Relaxed structures: Fm-3m ThO2(111) on P63/mmc MoTe2(0001)

3 cells of ThO2(111) on 4 of MoTe2(0001), with [11-2] along [11-20]; the film is strained by +3.6% and +3.6% in the plane and −4.1% along its normal. The learned potential PET-MAD placed the film on the substrate, for up to three pairs of terminations. DFT then relaxed up to 6 Å on each side of the interface, with the rest of the substrate held and the rest of the film rigid, and the same atoms of each slab alone.

The interface (16 Mo, 36 O, 32 Te and 18 Th atoms), relaxed in r2SCAN+rVV10:
102
Lattice="7.0916 0 0 -3.5458 6.1415 0 0 0 60.48" pbc="T T F"
Te 1.768 1.024 7.926
Te 5.314 1.024 7.926
Te -0.005 4.094 7.926
Te 3.541 4.094 7.926
Mo -0.007 2.048 9.716
Mo 3.539 2.048 9.716
Mo -1.78 5.119 9.716
Mo 1.766 5.119 9.716
Te 1.767 1.024 11.51
Te 5.313 1.024 11.51
Te -0.006 4.094 11.51
Te 3.54 4.094 11.51
Te 0 2.047 14.988
Te 3.546 2.047 14.988
Te -1.773 5.118 14.988
Te 1.773 5.118 14.988
Mo 1.773 1.024 16.783
Mo 5.319 1.024 16.783
Mo 0 4.094 16.783
Mo 3.546 4.094 16.783
Te 0 2.047 18.578
Te 3.546 2.047 18.578
Te -1.773 5.118 18.578
Te 1.773 5.118 18.578
Te 1.773 1.024 22.107
Te 5.319 1.024 22.107
Te 0 4.094 22.107
Te 3.546 4.094 22.107
Mo 0 2.047 23.903
Mo 3.546 2.047 23.903
Mo -1.773 5.118 23.903
Mo 1.773 5.118 23.903
Te 1.773 1.024 25.698
Te 5.319 1.024 25.698
Te 0 4.094 25.698
Te 3.546 4.094 25.698
Te 0.04 2.049 29.204
Te 3.599 2.047 29.207
Te -1.743 5.132 29.208
Te 1.802 5.106 29.206
Mo 1.818 1.041 31.001
Mo 5.374 1.009 30.998
Mo 0.019 4.092 31.001
Mo 3.582 4.097 31
Te 3.618 2.047 32.783
Te 0.042 2.052 32.804
Te -1.747 5.141 32.792
Te 1.794 5.095 32.792
O 6.334 0.042 35.813
O 2.723 2.079 35.839
O -0.759 4.108 35.825
Th 1.578 0.033 36.478
Th 5.149 2.077 36.488
Th 1.58 4.12 36.478
O 3.958 0.036 37.249
O 0.388 2.075 37.27
O 3.959 4.119 37.25
O 1.59 0.028 38.773
O 5.13 2.077 38.776
O 1.589 4.124 38.773
Th 3.952 0.029 39.559
Th 0.407 2.077 39.567
Th 3.951 4.124 39.56
O 6.317 0.03 40.309
O 2.77 2.077 40.31
O -0.775 4.124 40.31
O 3.952 0.029 41.939
O 0.406 2.076 41.939
O 3.952 4.123 41.939
Th 6.316 0.03 42.675
Th 2.77 2.077 42.675
Th -0.775 4.124 42.675
O 1.589 0.03 43.414
O 5.134 2.077 43.414
O 1.589 4.124 43.414
O 6.316 0.029 45.033
O 2.77 2.076 45.033
O -0.776 4.123 45.033
Th 1.588 0.03 45.769
Th 5.134 2.077 45.769
Th 1.588 4.124 45.769
O 3.953 0.03 46.508
O 0.407 2.077 46.508
O 3.953 4.124 46.508
O 1.588 0.029 48.127
O 5.134 2.076 48.127
O 1.588 4.123 48.127
Th 3.951 0.029 48.881
Th 0.405 2.077 48.881
Th 3.951 4.124 48.881
O 6.316 0.027 49.649
O 2.77 2.075 49.649
O -0.775 4.122 49.649
O 3.95 0.029 51.152
O 0.404 2.076 51.152
O 3.95 4.123 51.152
Th 6.312 0.026 51.94
Th 2.767 2.073 51.94
Th -0.779 4.12 51.94
O 1.585 0.03 52.566
O 5.131 2.078 52.566
O 1.585 4.125 52.566

The strained slab of Fm-3m ThO2(111) alone (36 O and 18 Th atoms), relaxed in r2SCAN+rVV10:
54
Lattice="7.0916 0 0 -3.5458 6.1415 0 0 0 30.24" pbc="T T F"
O 6.351 0.026 6.706
O 2.805 2.073 6.706
O -0.741 4.12 6.706
Th 1.623 0.025 7.377
Th 5.169 2.072 7.377
Th 1.623 4.12 7.377
O 3.987 0.026 8.158
O 0.442 2.073 8.158
O 3.987 4.12 8.158
O 1.623 0.025 9.672
O 5.169 2.072 9.672
O 1.623 4.12 9.672
Th 3.987 0.025 10.459
Th 0.441 2.072 10.459
Th 3.987 4.12 10.459
O 6.351 0.025 11.212
O 2.805 2.072 11.212
O -0.741 4.12 11.212
O 3.987 0.025 12.838
O 0.441 2.072 12.838
O 3.987 4.119 12.838
Th 6.351 0.026 13.574
Th 2.806 2.073 13.574
Th -0.74 4.12 13.574
O 1.624 0.026 14.313
O 5.17 2.073 14.313
O 1.624 4.12 14.313
O 6.351 0.025 15.932
O 2.805 2.072 15.932
O -0.741 4.119 15.932
Th 1.624 0.026 16.668
Th 5.17 2.073 16.668
Th 1.624 4.12 16.668
O 3.988 0.026 17.407
O 0.442 2.073 17.407
O 3.988 4.12 17.407
O 1.623 0.025 19.026
O 5.169 2.072 19.026
O 1.623 4.119 19.026
Th 3.986 0.025 19.78
Th 0.44 2.073 19.78
Th 3.986 4.12 19.78
O 6.351 0.023 20.548
O 2.806 2.071 20.548
O -0.74 4.118 20.548
O 3.985 0.025 22.051
O 0.439 2.072 22.051
O 3.985 4.12 22.051
Th 6.348 0.022 22.839
Th 2.802 2.069 22.839
Th -0.744 4.116 22.839
O 1.62 0.026 23.465
O 5.166 2.074 23.465
O 1.62 4.121 23.465
